Relaxed crystal structures

Na3O(NO2) (Amm2), relaxed in r2SCAN:
{"group": "Amm2", "cell": {"a": 4.481, "b": 6.908, "c": 5.994}, "sites": [["Na", "2a", 0, 0, 0.5], ["Na", "4e", 0.5, 0.2471, 0.2265], ["O", "2b", 0.5, 0, 0.4794], ["N", "2a", 0, 0, 0.0358], ["O", "4d", 0, 0.154, 0.9217]]}
